Relaxed crystal structures

FeNbVO6 (P42nm), relaxed in r2SCAN+U:
{"group": "P4_2nm", "cell": {"a": 4.604, "c": 9.053}, "sites": [["Fe", "2a", 0, 0, 0], ["V", "2a", 0, 0, 0.3311], ["Nb", "2a", 0, 0, 0.6614], ["O", "4c", 0.305, 0.305, 0.9978], ["O", "4c", 0.2913, 0.2913, 0.3285], ["O", "4c", 0.3033, 0.3033, 0.67]]}

Fe3Cr4Nb3O20 (Cmmm), relaxed in r2SCAN+U:
{"group": "Cmmm", "cell": {"a": 6.511, "b": 6.509, "c": 14.918}, "sites": [["Fe", "2a", 0, 0, 0], ["Nb", "4l", 0, 0.5, 0.1048], ["Cr", "4k", 0, 0, 0.2051], ["Fe", "4l", 0, 0.5, 0.3019], ["Cr", "4k", 0, 0, 0.3987], ["Nb", "2c", 0.5, 0, 0.5], ["O", "4g", 0.3059, 0, 0], ["O", "8n", 0, 0.1956, 0.106], ["O", "8o", 0.2953, 0, 0.2003], ["O", "8n", 0, 0.1852, 0.3017], ["O", "8o", 0.2974, 0, 0.4026], ["O", "4j", 0, 0.1899, 0.5]]}

Mn4Fe3Nb3O20 (Cmmm), relaxed in r2SCAN+U:
{"group": "Cmmm", "cell": {"a": 6.458, "b": 6.471, "c": 14.882}, "sites": [["Fe", "2a", 0, 0, 0], ["Nb", "4l", 0, 0.5, 0.1056], ["Mn", "4k", 0, 0, 0.2055], ["Fe", "4l", 0, 0.5, 0.3023], ["Mn", "4k", 0, 0, 0.3985], ["Nb", "2c", 0.5, 0, 0.5], ["O", "4g", 0.3063, 0, 0], ["O", "8n", 0, 0.1938, 0.1069], ["O", "8o", 0.2934, 0, 0.2006], ["O", "8n", 0, 0.1868, 0.3024], ["O", "8o", 0.2947, 0, 0.4029], ["O", "4j", 0, 0.1891, 0.5]]}

LiFeCrNbO6 (R3), relaxed in r2SCAN+U:
{"group": "R3", "cell": {"a": 5.073, "c": 13.867}, "sites": [["Li", "3a", 0, 0, 0.14], ["Nb", "3a", 0, 0, 0.3514], ["Cr", "3a", 0, 0, 0.6546], ["Fe", "3a", 0, 0, 0.8601], ["O", "9b", 0.3146, -0.0014, 0.2554], ["O", "9b", 0.713, 0.0247, 0.7492]]}

MnFeNbO6 (R3), relaxed in r2SCAN+U:
{"group": "R3", "cell": {"a": 5.046, "c": 13.902}, "sites": [["Nb", "3a", 0, 0, 0.342], ["Mn", "3a", 0, 0, 0.655], ["Fe", "3a", 0, 0, 0.8541], ["O", "9b", 0.3268, -0.0115, 0.2554], ["O", "9b", 0.7381, 0.0456, 0.7441]]}

MnFeNbO6 (R3), relaxed in r2SCANh:
{"group": "R3", "cell": {"a": 5.025, "c": 13.83}, "sites": [["Nb", "3a", 0, 0, 0.342], ["Mn", "3a", 0, 0, 0.6537], ["Fe", "3a", 0, 0, 0.8538], ["O", "9b", 0.3281, -0.0117, 0.2545], ["O", "9b", 0.738, 0.045, 0.743]]}

FeAlNbO6 (P1), relaxed in r2SCAN+U:
{"group": "P1", "cell": {"a": 4.99, "b": 5.025, "c": 5.23, "alpha": 90.14, "beta": 116.45, "gamma": 118.73}, "sites": [["Fe", "1a", 0, 0, 0], ["Al", "1a", 0.5709, 0.7834, 0.3901], ["Nb", "1a", 0.9523, 0.4645, 0.4787], ["O", "1a", 0.0146, 0.8352, 0.6873], ["O", "1a", 0.1362, 0.7566, 0.2145], ["O", "1a", 0.4298, 0.6132, 0.6614], ["O", "1a", 0.4681, 0.4078, 0.2073], ["O", "1a", 0.7935, 0.06, 0.2115], ["O", "1a", 0.8118, 0.1896, 0.7029]]}

MnFeNbO6 (Pna21), relaxed in r2SCAN+U:
{"group": "Pna2_1", "cell": {"a": 9.551, "b": 4.862, "c": 8.966}, "sites": [["Fe", "4a", 0.1403, 0.0345, 0], ["Mn", "4a", 0.1306, 0.0358, 0.3325], ["Nb", "4a", 0.1431, 0.0347, 0.6663], ["O", "4a", 0.2771, 0.3379, 0.9946], ["O", "4a", 0.2706, 0.3205, 0.326], ["O", "4a", 0.2724, 0.3395, 0.6747], ["O", "4a", 0.9624, 0.7984, 0.9919], ["O", "4a", 0.9737, 0.7996, 0.3299], ["O", "4a", 0.9642, 0.8014, 0.6735]]}

FeTiNbO6 (Pna21), relaxed in r2SCAN+U:
{"group": "Pna2_1", "cell": {"a": 9.565, "b": 4.963, "c": 9.043}, "sites": [["Fe", "4a", 0.1435, 0.0838, 0], ["Ti", "4a", 0.1323, 0.0914, 0.3321], ["Nb", "4a", 0.1353, 0.0889, 0.6656], ["O", "4a", 0.2699, 0.3875, 1], ["O", "4a", 0.2617, 0.3791, 0.3278], ["O", "4a", 0.2622, 0.3855, 0.6716], ["O", "4a", 0.9734, 0.7825, 0.9983], ["O", "4a", 0.9769, 0.799, 0.3329], ["O", "4a", 0.9744, 0.7979, 0.6682]]}

FeScNbO6 (P1), relaxed in r2SCAN+U:
{"group": "P1", "cell": {"a": 5.063, "b": 5.128, "c": 5.571, "alpha": 65.12, "beta": 64.2, "gamma": 61.86}, "sites": [["Fe", "1a", 0, 0, 0], ["Sc", "1a", 0.7988, 0.7883, 0.5987], ["Nb", "1a", 0.3139, 0.317, 0.0762], ["O", "1a", 0.0765, 0.7137, 0.8282], ["O", "1a", 0.1753, 0.5499, 0.3097], ["O", "1a", 0.3682, 0.0664, 0.8146], ["O", "1a", 0.6198, 0.9506, 0.252], ["O", "1a", 0.7124, 0.3837, 0.8168], ["O", "1a", 0.9825, 0.1386, 0.2741]]}
